Relaxed point defects in BaSr3O4 (Pm-3m)

Each is one defect in a periodic cell, named by the atoms that it adds and removes. Nearby atoms may have rearranged, and its site needn't be the most stable one. Unless it was free, the lattice is the bulk crystal's, which may come from another functional.

One interstitial Li atom (Ba16LiO64Sr48, charge +1), relaxed in r2SCAN:
129
Lattice="10.5434 10.5434 0 10.5434 0 -10.5434 0 10.5434 -10.5434" pbc="T T T"
Sr 18.431 18.437 -21.071
Li 11.912 11.912 -19.719
O 10.739 10.74 -18.551
O 13.104 13.104 -18.526
O 15.799 15.805 -18.45
Sr 18.46 15.822 -18.439
O 18.482 18.488 -18.449
Ba 10.55 10.556 -15.861
Ba 10.545 5.284 -15.808
Sr 7.915 7.921 -15.812
O 10.555 7.926 -15.826
Sr 13.191 7.893 -15.776
O 13.194 10.533 -15.765
Ba 5.279 10.551 -15.807
O 7.921 10.561 -15.828
Ba 15.842 10.554 -15.788
Sr 7.889 13.197 -15.776
O 10.531 13.199 -15.764
Sr 13.178 13.183 -15.814
O 15.802 13.186 -15.828
Sr 18.46 13.196 -15.816
O 13.18 15.805 -15.831
Ba 15.818 15.825 -15.811
O 18.456 15.823 -15.811
O 15.817 18.462 -15.812
Sr 7.916 5.281 -13.17
O 10.556 5.267 -13.167
Sr 13.19 5.315 -13.198
Sr 5.275 7.921 -13.171
O 7.914 7.921 -13.172
Sr 10.545 7.913 -13.176
O 13.191 7.919 -13.173
Sr 15.829 7.923 -13.169
O 10.544 10.55 -13.207
O 5.259 10.561 -13.165
Sr 7.908 10.551 -13.178
Sr 13.17 10.555 -13.177
O 15.839 10.561 -13.17
Sr 18.43 10.562 -13.199
Sr 5.311 13.197 -13.197
O 7.913 13.195 -13.173
Sr 10.549 13.177 -13.176
O 13.191 13.197 -13.179
Sr 15.813 13.196 -13.17
Sr 7.918 15.832 -13.169
O 10.555 15.845 -13.17
Sr 13.191 15.822 -13.17
O 15.819 15.822 -13.174
Sr 10.559 18.437 -13.198
O 18.484 13.186 -13.146
O 13.181 18.488 -13.147
O 13.193 5.326 -10.557
Ba 10.535 10.542 -10.55
O 5.323 13.199 -10.556
Sr 7.882 2.639 -10.52
Ba 10.549 5.23 -10.538
Ba 5.278 5.285 -10.541
O 7.92 5.266 -10.531
Ba 15.842 5.303 -10.537
Sr 2.634 7.896 -10.52
O 5.26 7.927 -10.531
Sr 7.91 7.913 -10.542
O 10.545 7.885 -10.542
Sr 13.17 7.913 -10.538
O 15.838 7.921 -10.533
O 7.879 10.549 -10.543
Ba 5.225 10.556 -10.536
O 13.163 10.561 -10.53
Ba 15.79 10.552 -10.538
O 18.414 10.586 -10.509
Sr 7.911 13.177 -10.538
O 10.557 13.169 -10.529
Sr 13.176 13.181 -10.537
O 15.842 13.193 -10.536
O 7.916 15.844 -10.531
Ba 10.548 15.795 -10.539
O 13.187 15.844 -10.536
O 10.577 18.42 -10.51
O 10.745 2.54 -10.342
O 2.535 10.739 -10.349
Sr 7.885 0.028 -7.912
Sr 5.27 2.653 -7.895
O 7.886 2.665 -7.883
Sr 2.649 5.276 -7.894
O 5.284 5.287 -7.901
Sr 7.889 5.315 -7.896
O 10.53 5.326 -7.893
Sr 13.177 5.28 -7.91
Sr 0.023 7.896 -7.91
O 2.66 7.89 -7.883
Sr 5.31 7.893 -7.895
O 7.913 7.918 -7.896
Sr 10.549 7.914 -7.916
O 13.191 7.913 -7.896
Sr 15.816 7.921 -7.897
O 5.322 10.533 -7.893
Sr 7.909 10.555 -7.916
O 10.557 10.562 -7.922
Sr 13.176 10.555 -7.911
O 15.84 10.555 -7.898
Sr 5.272 13.183 -7.909
O 7.908 13.197 -7.896
Sr 10.55 13.181 -7.91
O 13.183 13.187 -7.904
O 10.55 15.845 -7.899
Sr 10.413 2.785 -7.764
Sr 2.781 10.417 -7.762
O 5.283 2.648 -5.26
Sr 2.648 2.653 -5.273
O 2.642 5.287 -5.26
Ba 5.28 5.286 -5.263
O 7.914 5.29 -5.259
O 5.284 7.919 -5.259
Sr 7.917 7.923 -5.258
Sr 13.19 7.921 -5.271
Ba 10.548 10.552 -5.296
Ba 10.549 5.303 -5.245
O 10.554 7.921 -5.248
O 7.916 10.561 -5.248
O 13.188 10.555 -5.247
O 10.551 13.193 -5.245
Sr 2.632 0.029 -2.658
Sr 0.024 2.639 -2.661
O 2.661 2.666 -2.657
O 10.578 10.587 -2.672
O 5.284 5.29 -2.629
O 7.928 7.931 -2.615
Sr 2.779 2.785 -0.13
Ba 10.422 10.431 -0.12

N in place of one O atom (Ba8NO31Sr24, charge +1, atomic moments summing to 1.4 μB), relaxed in r2SCAN:
64
Lattice="10.5434 0 0 0 10.5434 0 0 0 10.5434" pbc="T T T"
O 7.908 0.004 0.002
O 0.025 2.638 0.032
O 2.635 5.245 0.032
Ba 0.001 5.272 0.001
O 7.908 5.267 0.006
O 0.003 7.908 0.007
O 5.265 7.908 0.003
O 0.023 0.029 2.634
O 5.267 0.004 2.628
N 2.633 2.639 2.633
Sr 5.398 2.629 2.621
O 7.905 2.639 2.634
Sr 10.414 2.646 2.649
O 5.242 5.247 2.634
Sr 7.904 5.306 2.633
O 10.541 5.272 2.639
Sr 2.625 5.402 2.649
O 2.634 7.91 2.634
Sr 5.3 7.908 2.635
O 7.906 7.911 2.635
Sr 10.513 7.911 2.633
Sr 2.641 10.419 2.62
Sr 7.906 10.518 2.635
O 2.632 0.035 5.231
O 5.24 2.642 5.235
Ba 5.266 0.007 5.267
O 7.902 0.008 5.259
Ba 10.541 0.005 5.27
Sr 7.904 2.636 5.302
O 10.523 2.643 5.28
O 2.63 5.294 5.281
Ba 5.268 5.277 5.27
O 7.902 5.271 5.263
Ba 10.536 5.28 5.278
O -0.001 7.915 5.263
Sr 2.633 7.909 5.301
O 5.262 7.914 5.26
Sr 7.904 7.909 5.283
Sr 2.619 2.652 5.392
O 0.006 0.011 7.905
O 5.265 0.004 7.899
O 2.635 2.638 7.904
Sr 5.298 2.636 7.907
O 7.907 2.639 7.905
Sr 10.516 2.64 7.905
O -0.001 5.271 7.912
Sr 2.63 5.3 7.905
O 5.259 5.264 7.906
Sr 7.901 5.286 7.905
O 2.636 7.91 7.905
Sr 5.282 7.907 7.906
O 7.908 7.911 7.907
Sr 10.533 7.913 7.906
Sr 2.634 10.519 7.908
Sr 7.907 10.536 7.906
Sr 2.646 2.625 10.417
Ba 10.542 0.003 10.541
O 5.285 2.636 10.531
Sr 7.904 2.638 10.51
Ba 5.27 5.274 10.541
Sr 2.632 7.911 10.51
Sr 7.904 7.909 10.531
O 2.637 10.529 10.528
Ba 5.275 10.542 10.533

N in place of one O atom (Ba8NO31Sr24, atomic moments summing to 0.7 μB), loosely relaxed in r2SCAN:
64
Lattice="10.5434 0 0 0 10.5434 0 0 0 10.5434" pbc="T T T"
Sr 7.909 2.632 0.005
Sr 2.638 2.695 0.005
Ba 5.285 5.27 0.002
Ba 10.534 5.268 0.003
Sr 2.637 7.841 0.005
Sr 7.909 7.905 0.004
Ba 0.022 10.54 0.004
Ba 5.253 10.542 0.002
O 10.535 0.001 2.639
Sr 0.002 2.632 2.632
Sr 5.276 2.63 2.63
O 7.91 2.638 2.643
Sr 2.637 5.272 2.65
O 5.275 5.27 2.636
Sr 7.909 5.27 2.634
O 10.542 5.273 2.637
Sr 0.002 7.905 2.633
Sr 5.276 7.903 2.631
O 7.91 7.905 2.641
O 5.282 10.541 2.638
Sr 7.909 10.542 2.632
Sr 2.638 0 2.695
O 2.638 2.655 2.657
O 2.638 7.889 2.658
Sr 2.636 2.649 5.277
O 5.275 2.632 5.269
Sr 7.908 2.634 5.277
O 10.542 2.631 5.267
Ba 0.002 5.267 5.275
O 2.639 5.269 5.267
Ba 5.276 5.269 5.273
O 7.911 5.27 5.268
Sr 2.636 7.889 5.276
O 5.275 7.907 5.27
Sr 7.908 7.904 5.275
O 10.542 7.905 5.267
O 2.639 10.541 5.267
Ba 5.286 10.541 5.274
O 7.91 10.542 5.267
Ba 10.535 10.539 5.275
Sr 2.636 0.001 7.84
O 10.538 0 7.91
Sr 0.002 2.632 7.905
Sr 5.276 2.629 7.903
O 7.911 2.638 7.91
O 2.64 2.655 7.893
O -0.001 5.272 7.912
Sr 2.637 5.272 7.888
O 5.276 5.269 7.911
Sr 7.908 5.271 7.904
Sr 0.002 7.905 7.905
O 2.639 7.89 7.893
Sr 5.275 7.902 7.904
O 7.911 7.905 7.908
O 5.285 10.541 7.909
Sr 7.908 10.542 7.905
O 5.285 2.635 10.541
O 10.537 2.633 10.539
O 2.638 5.268 10.539
O 7.91 5.268 10.54
O 5.284 7.906 10.541
O 10.536 7.904 10.539
N 2.637 10.54 10.539
O 7.91 10.539 10.538

N in place of one O atom (Ba8NO31Sr24, charge +3, atomic moments summing to 1.5 μB), loosely relaxed in r2SCAN:
64
Lattice="10.5434 0 0 0 10.5434 0 0 0 10.5434" pbc="T T T"
Ba 5.293 0.023 -0.001
O 2.261 0.79 0.014
Sr 7.675 2.691 0.002
O 2.573 5.315 0.003
O 10.473 7.821 -0.001
Sr 7.818 7.872 0
Ba 10.282 10.343 -0.001
O 5.162 0.084 2.618
O 10.52 0.129 2.576
O 2.596 2.707 2.598
O 7.934 2.673 2.595
O 5.203 5.298 2.614
O 10.5 5.259 2.604
O 2.582 7.947 2.641
O 7.885 7.965 2.618
Sr 7.846 0.052 2.675
Sr 5.252 2.687 2.689
Sr 2.607 5.312 2.706
Sr 7.874 5.296 2.657
Sr 10.517 7.901 2.665
Sr 5.223 7.967 2.652
Sr 2.583 0.054 2.778
Sr 10.539 2.668 2.852
Ba 5.252 0.021 5.271
O 2.582 0.095 5.271
O 7.871 0.083 5.269
Sr 2.657 2.713 5.273
O 5.245 2.676 5.268
Sr 7.835 2.68 5.272
O 10.534 2.656 5.269
O 2.594 5.309 5.271
Ba 5.252 5.332 5.269
O 7.878 5.292 5.27
Ba 10.497 5.337 5.269
Sr 2.618 7.927 5.27
Sr 7.851 7.925 5.271
O 10.503 7.93 5.272
O 5.225 7.953 5.271
Ba 10.477 10.515 5.271
Sr 10.532 2.667 7.685
Sr 2.587 0.054 7.762
Sr 5.247 2.686 7.845
Sr 2.611 5.312 7.83
O 5.167 0.083 7.924
Sr 7.852 0.053 7.863
O 5.205 5.297 7.925
Sr 7.879 5.297 7.879
O 10.504 5.259 7.933
O 2.577 7.946 7.905
Sr 10.511 7.9 7.876
Sr 5.219 7.966 7.887
O 7.88 7.966 7.925
O 10.524 0.129 7.967
O 2.589 2.707 7.952
O 7.929 2.674 7.951
O 7.824 0.112 10.54
O 5.297 2.698 10.539
Sr 2.947 3.025 10.541
O 7.909 5.254 10.542
Ba 10.481 5.279 10.54
Ba 5.327 5.39 10.542
Sr 2.643 7.667 10.54
O 5.228 7.966 10.542
N 2.534 10.103 10.541

N in place of one O atom (Ba8NO31Sr24, charge +2, atomic moments summing to 0.7 μB), loosely relaxed in r2SCAN:
64
Lattice="10.5434 0 0 0 10.5434 0 0 0 10.5434" pbc="T T T"
Sr 7.652 2.655 0
Sr 2.903 2.998 0.005
Ba 5.312 5.401 -0.001
O 10.421 7.89 0.001
O 5.29 7.955 0.002
N 2.484 9.996 0
Ba 10.403 10.498 -0.001
Sr 7.838 0.043 2.648
O 5.206 0.071 2.629
O 10.524 0.106 2.606
O 2.595 2.709 2.634
O 7.927 2.651 2.599
O 10.508 5.228 2.607
O 5.221 5.283 2.623
Sr 7.878 5.291 2.642
O 7.886 7.938 2.634
Sr 5.222 7.971 2.641
Sr 2.586 0.046 2.704
Sr 5.234 2.691 2.688
Sr 2.604 5.315 2.703
O 2.586 7.912 2.669
Sr 10.509 7.956 2.651
Sr 10.529 2.674 2.862
Ba 5.232 0.026 5.271
O 2.577 0.072 5.269
O 7.86 0.062 5.27
Sr 2.659 2.7 5.275
O 5.252 2.684 5.268
Sr 7.827 2.677 5.273
O 10.525 2.676 5.269
O 2.591 5.287 5.269
Ba 5.247 5.346 5.271
O 7.876 5.264 5.27
Ba 10.492 5.368 5.271
Sr 2.615 7.945 5.269
Sr 7.848 7.945 5.267
O 5.24 7.958 5.273
O 10.506 7.951 5.272
Ba 10.474 10.533 5.271
Sr 10.529 2.675 7.676
Sr 2.586 0.048 7.838
Sr 5.231 2.692 7.847
Sr 2.604 5.312 7.838
Sr 7.838 0.042 7.896
O 5.207 0.072 7.912
O 10.524 0.105 7.935
O 2.594 2.71 7.908
O 7.926 2.651 7.944
O 10.507 5.229 7.932
O 5.221 5.285 7.919
Sr 7.878 5.29 7.9
O 2.585 7.913 7.869
O 7.885 7.938 7.901
Sr 5.222 7.972 7.905
Sr 10.509 7.957 7.896
Ba 5.162 0.042 10.542
O 7.82 0.031 10.542
O 2.436 0.777 10.534
O 5.287 2.72 10.541
O 7.902 5.173 10.542
O 2.564 5.308 10.539
Ba 10.467 5.38 10.541
Sr 2.629 7.706 10.541
Sr 7.823 7.986 10.539

N in place of one O atom (Ba16NO63Sr48, charge -1), relaxed in r2SCAN:
128
Lattice="10.5434 10.5434 0 10.5434 0 -10.5434 0 10.5434 -10.5434" pbc="T T T"
O 10.499 10.546 -18.433
O 13.18 13.218 -18.417
O 15.821 15.821 -18.45
O 18.446 18.451 -18.447
Sr 7.909 7.916 -15.814
O 10.54 7.91 -15.81
Sr 13.18 7.915 -15.818
O 7.909 10.547 -15.815
Ba 10.551 10.547 -15.818
O 13.18 10.546 -15.763
Ba 15.81 10.547 -15.818
Sr 7.909 13.179 -15.814
O 10.54 13.184 -15.81
Sr 13.181 13.178 -15.818
O 15.82 13.184 -15.811
O 13.18 15.817 -15.816
Ba 15.814 15.819 -15.814
O 18.452 15.819 -15.815
O 15.821 18.454 -15.819
Sr 7.908 5.275 -13.174
O 10.54 5.279 -13.179
Sr 13.18 5.273 -13.175
Sr 5.272 7.919 -13.171
O 7.916 7.906 -13.182
Sr 10.548 7.913 -13.177
O 13.181 7.913 -13.177
Sr 15.815 7.913 -13.177
O 5.318 10.547 -13.196
Sr 7.912 10.546 -13.173
O 10.547 10.546 -13.178
Sr 13.18 10.548 -13.179
O 15.813 10.547 -13.178
Sr 18.448 10.546 -13.173
Sr 5.272 13.175 -13.171
O 7.916 13.186 -13.182
Sr 10.547 13.181 -13.177
O 13.181 13.183 -13.177
Sr 15.816 13.182 -13.177
O 18.446 13.186 -13.182
Sr 7.909 15.818 -13.174
O 10.539 15.814 -13.18
Sr 13.18 15.823 -13.176
O 15.82 15.814 -13.179
O 13.18 18.421 -13.213
Sr 2.636 10.548 -13.135
Ba 10.54 0.003 -10.543
O 10.5 2.658 -10.543
Ba 5.267 5.279 -10.543
O 7.909 5.275 -10.543
Ba 10.551 5.273 -10.543
O 13.18 5.327 -10.543
Ba 15.809 5.273 -10.543
O 5.317 7.894 -10.543
Sr 7.912 7.917 -10.543
O 10.548 7.913 -10.543
Sr 13.181 7.911 -10.542
O 15.813 7.912 -10.543
Sr 18.448 7.917 -10.543
Sr 2.636 7.955 -10.543
N 2.637 10.546 -10.544
Ba 5.277 10.548 -10.543
O 7.957 10.545 -10.542
Ba 10.557 10.548 -10.543
O 13.181 10.545 -10.544
Ba 15.804 10.547 -10.542
O 18.404 10.549 -10.544
Sr 2.636 13.138 -10.542
O 5.317 13.201 -10.543
Sr 7.913 13.179 -10.543
O 10.547 13.183 -10.543
Sr 13.18 13.182 -10.542
O 15.812 13.183 -10.543
Sr 18.447 13.178 -10.543
O 7.908 15.819 -10.543
Ba 10.551 15.822 -10.543
O 13.181 15.764 -10.544
O 10.499 18.437 -10.543
Sr 2.637 10.549 -7.951
Sr 5.273 2.637 -7.909
O 7.903 2.644 -7.903
Sr 10.546 2.631 -7.915
Sr 2.637 5.281 -7.911
O 5.277 5.269 -7.906
Sr 7.909 5.276 -7.911
O 10.54 5.278 -7.906
Sr 13.18 5.274 -7.911
Sr 0.002 7.918 -7.914
O 2.636 7.879 -7.873
Sr 5.272 7.918 -7.915
O 7.915 7.908 -7.904
Sr 10.547 7.912 -7.909
O 13.181 7.914 -7.908
Sr 15.815 7.912 -7.908
O 5.315 10.546 -7.89
Sr 7.912 10.547 -7.912
O 10.546 10.545 -7.908
Sr 13.18 10.549 -7.908
O 15.813 10.545 -7.907
Sr 18.448 10.548 -7.912
Sr 5.272 13.174 -7.915
O 7.916 13.187 -7.904
Sr 10.548 13.18 -7.909
O 13.181 13.184 -7.907
Sr 7.909 15.819 -7.911
O 10.54 15.813 -7.906
Ba 5.266 0.004 -5.267
Sr 2.637 2.635 -5.266
O 5.277 2.641 -5.276
Ba 0.004 5.275 -5.271
O 2.637 5.274 -5.272
Ba 5.271 5.275 -5.271
O 7.909 5.275 -5.271
Ba 10.547 5.275 -5.272
O 5.277 7.91 -5.267
Sr 7.909 7.916 -5.271
O 10.54 7.91 -5.275
Sr 13.18 7.914 -5.267
O 7.908 10.547 -5.271
Ba 10.551 10.547 -5.268
O 13.18 10.546 -5.326
Sr 7.909 13.179 -5.271
O 10.54 13.184 -5.276
O 2.637 2.674 -2.669
O 10.5 10.547 -2.653
Sr 0.002 2.632 -2.627
O 5.277 5.279 -2.636
O 7.902 7.907 -2.639
Sr 10.545 7.919 -2.628

Rb in place of one Sr atom (Ba8O32RbSr23, charge -1), relaxed in r2SCAN:
64
Lattice="10.5434 0 0 0 10.5434 0 0 0 10.5434" pbc="T T T"
Ba 5.269 0.005 -0.001
Ba 10.54 0.033 0.029
Ba 10.542 5.239 0.029
Ba 5.27 5.268 -0.001
Sr 2.632 0.005 2.633
Sr 7.911 0.002 2.632
O 2.809 2.638 2.627
Sr 5.269 2.633 2.631
O 7.729 2.636 2.628
Rb 10.541 2.634 2.63
Sr 2.635 5.27 2.63
O 5.263 5.312 2.63
Sr 7.913 5.271 2.631
O 10.531 5.48 2.631
Sr 0 7.906 2.629
O 2.668 7.909 2.63
Sr 5.27 7.905 2.629
O 7.867 7.908 2.63
O 10.537 10.333 2.631
O 5.267 10.499 2.63
Ba -0.001 0.032 5.234
Ba 0.001 5.239 5.233
O 2.634 0 5.258
Ba 5.271 0.004 5.263
Sr 2.631 2.629 5.268
O 5.271 2.636 5.306
Sr 7.909 2.632 5.265
O 2.635 5.271 5.259
Ba 5.273 5.268 5.263
O 7.908 5.269 5.264
Sr 2.617 7.902 5.268
O 5.268 7.908 5.28
Sr 7.919 7.904 5.266
O 10.54 7.907 5.315
O 7.907 10.542 5.263
O -0.001 2.636 5.476
Sr 2.617 0.004 7.905
Sr 7.92 0.002 7.905
O 2.672 2.638 7.899
Sr 5.271 2.633 7.901
O 7.871 2.636 7.901
Sr 10.542 2.634 7.902
Sr 2.617 5.273 7.903
O 5.266 5.284 7.902
Sr 7.921 5.272 7.902
O 10.538 5.317 7.902
Sr 0.003 7.906 7.901
O 2.654 7.91 7.901
Sr 5.275 7.904 7.901
O 7.895 7.909 7.902
O 5.268 10.525 7.902
O 10.54 10.494 7.902
O 0.007 2.635 10.327
Sr 2.632 2.634 10.541
O 5.276 2.636 10.491
Sr 7.909 2.636 10.54
O 2.634 5.269 10.532
O 7.906 5.271 10.534
O 0 7.907 10.486
Sr 2.618 7.905 10.54
O 5.271 7.908 10.52
Sr 7.92 7.909 10.539
O 2.633 10.539 10.53
O 7.906 10.542 10.534

Rb in place of one Sr atom (Ba8O32RbSr23, charge +1), loosely relaxed in r2SCAN:
64
Lattice="10.5434 0 0 0 10.5434 0 0 0 10.5434" pbc="T T T"
Ba 0.044 0.016 0.071
Ba 0.047 5.25 0.071
O 1.639 2.642 1.593
O 2.819 2.634 2.523
O 7.587 2.634 2.494
Sr 2.548 0.023 2.552
Sr 2.545 5.241 2.551
O 5.146 5.284 2.589
Sr 7.848 5.298 2.617
O 10.409 5.476 2.624
O 2.597 7.905 2.561
Sr 5.197 7.909 2.619
O 7.789 7.905 2.595
O 10.413 10.34 2.624
O 5.149 10.532 2.59
Sr 7.85 10.511 2.618
Sr 5.253 2.637 2.679
Sr 10.499 7.909 2.65
Rb 10.153 2.633 3.01
O 2.583 0.04 5.15
O 2.585 5.231 5.15
O 7.873 0.049 5.218
O 7.875 5.22 5.218
Ba 5.225 5.293 5.222
Sr 2.601 7.908 5.199
Sr 7.877 7.906 5.246
Ba 5.222 10.518 5.223
Sr 2.589 2.636 5.333
O 5.251 2.634 5.272
Sr 7.815 2.635 5.308
Ba 10.505 5.278 5.257
O 5.257 7.906 5.254
O 10.523 7.906 5.341
Ba 10.503 10.533 5.257
O 0.035 2.634 5.615
O 2.609 2.636 7.837
Sr 5.314 2.634 7.803
Sr 10.519 2.634 7.846
Sr 2.618 5.316 7.844
O 2.615 7.908 7.826
Sr 2.62 10.499 7.846
O 5.245 0.02 7.872
O 7.906 2.637 7.905
O 5.245 5.249 7.871
Sr 7.912 5.281 7.901
Sr 5.259 7.905 7.859
O 7.882 7.909 7.882
Sr 10.517 7.904 7.897
Sr 7.914 10.538 7.901
O 10.515 0.022 7.969
O 10.514 5.246 7.969
Sr 2.985 2.635 10.257
O 5.349 2.634 10.423
O 2.653 5.284 10.385
O 2.649 10.534 10.387
O 7.966 0.056 10.496
Sr 7.688 2.635 10.533
O 7.969 5.213 10.495
Ba 5.293 5.324 10.518
O 0.01 7.905 10.519
Sr 2.651 7.908 10.483
O 5.293 7.906 10.476
Sr 7.923 7.906 10.522
Ba 5.289 10.488 10.518

K in place of one Sr atom (Ba8KO32Sr23, charge -1), relaxed in r2SCAN:
64
Lattice="10.5434 0 0 0 10.5434 0 0 0 10.5434" pbc="T T T"
Ba 0 0.038 0.033
Ba 5.271 0.003 0
Sr 2.618 2.634 0.007
Sr 7.916 2.635 0.009
Ba -0.001 5.239 0.032
Sr 2.618 7.906 0
Sr 2.621 0.008 2.632
Sr 7.92 0.009 2.629
O 2.773 2.634 2.63
Sr 5.273 2.638 2.629
O 7.769 2.635 2.632
K 10.541 2.633 2.625
Sr 2.622 5.259 2.628
O 5.265 5.306 2.63
Sr 7.924 5.258 2.631
O 10.536 5.443 2.631
O 2.66 7.905 2.631
Sr 5.267 7.912 2.629
O 7.873 7.907 2.632
Sr 10.541 7.904 2.628
O 10.538 10.366 2.632
O 5.267 10.515 2.631
Ba 10.54 0.033 5.233
Ba 10.54 5.234 5.231
O 2.633 0.007 5.26
O 7.904 0.002 5.261
Sr 2.622 2.639 5.261
O 5.272 2.63 5.294
Sr 7.923 2.639 5.258
O 2.635 5.279 5.26
Ba 5.271 5.261 5.262
O 7.903 5.275 5.265
O 0.002 7.906 5.306
Sr 2.622 7.912 5.267
O 5.273 7.9 5.276
Sr 7.925 7.91 5.268
Ba 5.269 10.54 5.263
O 0.001 2.634 5.438
Sr 2.619 0.001 7.904
O 2.662 2.634 7.902
Sr 5.267 2.639 7.9
O 7.875 2.633 7.904
Sr 10.54 2.635 7.899
Sr 2.62 5.265 7.901
O 5.269 5.288 7.901
Sr 7.924 5.266 7.902
O 10.542 5.309 7.902
O 2.649 7.905 7.902
Sr 5.272 7.912 7.9
O 7.893 7.904 7.904
Sr 10.542 7.906 7.899
O 5.271 10.535 7.902
Sr 7.922 10.542 7.901
O 10.542 10.502 7.903
O -0.001 2.638 10.359
O 5.27 2.635 10.503
O 2.636 5.269 10.531
Ba 5.271 5.265 10.542
O 7.906 5.27 10.535
O -0.001 7.91 10.493
O 5.271 7.905 10.523
Sr 7.92 7.907 10.542
O 2.635 10.539 10.531
O 7.908 10.54 10.532

K in place of one Sr atom (Ba8KO32Sr23, charge +1), loosely relaxed in r2SCAN:
64
Lattice="10.5434 0 0 0 10.5434 0 0 0 10.5434" pbc="T T T"
Ba 0.034 0.012 0.061
Ba 0.036 5.254 0.059
O 1.663 2.639 1.708
O 7.664 2.63 2.529
Sr 2.544 0.04 2.553
O 5.168 0.001 2.584
O 2.866 2.634 2.604
Sr 2.542 5.224 2.553
O 5.166 5.277 2.583
Sr 7.863 5.286 2.612
O 10.413 5.449 2.618
O 2.593 7.905 2.562
Sr 5.2 7.912 2.615
O 7.799 7.901 2.593
Sr 10.497 7.911 2.646
O 10.415 10.372 2.62
Sr 7.861 10.513 2.611
Sr 5.298 2.639 2.671
K 10.164 2.634 2.981
O 2.582 0.038 5.164
O 7.869 0.038 5.226
O 2.582 5.231 5.166
O 7.869 5.233 5.228
Ba 5.223 5.289 5.218
Ba 10.501 5.274 5.237
Sr 2.596 7.905 5.197
Sr 7.872 7.907 5.243
Ba 5.222 10.522 5.219
Ba 10.502 10.539 5.239
Sr 2.596 2.634 5.32
O 5.25 2.634 5.262
Sr 7.84 2.636 5.293
O 5.24 7.906 5.251
O 10.509 7.906 5.327
O 10.534 2.635 5.542
Sr 5.309 2.631 7.797
Sr 10.514 2.631 7.81
Sr 2.613 5.313 7.843
O 2.615 7.912 7.838
Sr 2.613 10.512 7.842
O 5.239 0.018 7.871
O 2.593 2.641 7.852
O 7.909 2.639 7.918
O 5.24 5.246 7.87
Sr 7.907 5.281 7.886
Sr 5.26 7.902 7.851
O 7.885 7.911 7.887
Sr 10.523 7.901 7.883
Sr 7.906 10.542 7.885
O 10.51 0.028 7.959
O 10.51 5.235 7.958
Sr 2.961 2.635 10.294
O 2.643 0.006 10.405
O 5.34 2.635 10.44
O 2.644 5.264 10.405
O 7.96 0.063 10.492
Sr 7.692 2.635 10.533
O 7.961 5.208 10.492
Ba 5.289 5.325 10.513
Sr 2.644 7.906 10.49
O 5.276 7.906 10.475
Sr 7.907 7.907 10.522
O 10.54 7.905 10.515
Ba 5.288 10.488 10.515

K in place of one Sr atom (Ba8KO32Sr23, atomic moments summing to 0.3 μB), loosely relaxed in r2SCAN:
64
Lattice="10.5434 0 0 0 10.5434 0 0 0 10.5434" pbc="T T T"
Ba 0.018 0.06 0.049
Ba 0.018 5.209 0.051
O 1.796 2.642 1.827
O 7.681 2.634 2.532
Sr 2.546 0.078 2.568
Sr 2.545 5.195 2.568
O 5.192 5.285 2.585
Sr 7.869 5.299 2.6
O 10.427 5.462 2.616
O 2.604 7.909 2.577
Sr 5.204 7.906 2.595
O 7.81 7.905 2.599
Sr 10.517 7.907 2.602
O 10.43 10.353 2.615
O 5.193 10.528 2.585
Sr 7.87 10.509 2.6
Sr 5.335 2.634 2.661
O 2.957 2.635 2.815
K 10.186 2.635 2.89
O 2.581 0.013 5.193
O 7.867 0.026 5.22
O 7.867 5.248 5.22
O 2.581 5.253 5.194
Ba 5.218 5.282 5.217
Ba 10.503 5.273 5.223
Sr 2.579 7.903 5.197
O 5.243 7.906 5.24
Sr 7.878 7.909 5.239
Ba 5.218 10.531 5.217
Ba 10.502 10.539 5.223
Sr 2.581 2.632 5.335
O 5.279 2.634 5.269
Sr 7.851 2.638 5.285
O 10.509 7.906 5.311
O 10.525 2.635 5.5
O 2.614 2.638 7.83
Sr 5.291 2.635 7.804
Sr 10.489 2.635 7.825
O 2.612 7.91 7.841
O 5.245 0.007 7.866
O 7.868 2.633 7.878
Sr 2.602 5.321 7.854
O 5.244 5.263 7.866
Sr 7.907 5.283 7.883
O 10.513 5.275 7.925
Sr 5.245 7.906 7.851
O 7.868 7.905 7.874
Sr 10.51 7.906 7.894
Sr 2.604 10.499 7.854
Sr 7.908 10.524 7.884
O 10.513 10.536 7.924
Sr 2.873 2.631 10.285
O 5.295 2.635 10.433
O 2.632 5.286 10.417
O 2.633 10.524 10.418
O 7.924 0.017 10.486
Sr 7.723 2.638 10.521
Ba 5.266 5.317 10.514
O 7.924 5.259 10.485
Sr 2.6 7.903 10.506
O 5.259 7.907 10.473
Sr 7.922 7.909 10.517
O 10.529 7.907 10.498
Ba 5.267 10.497 10.514
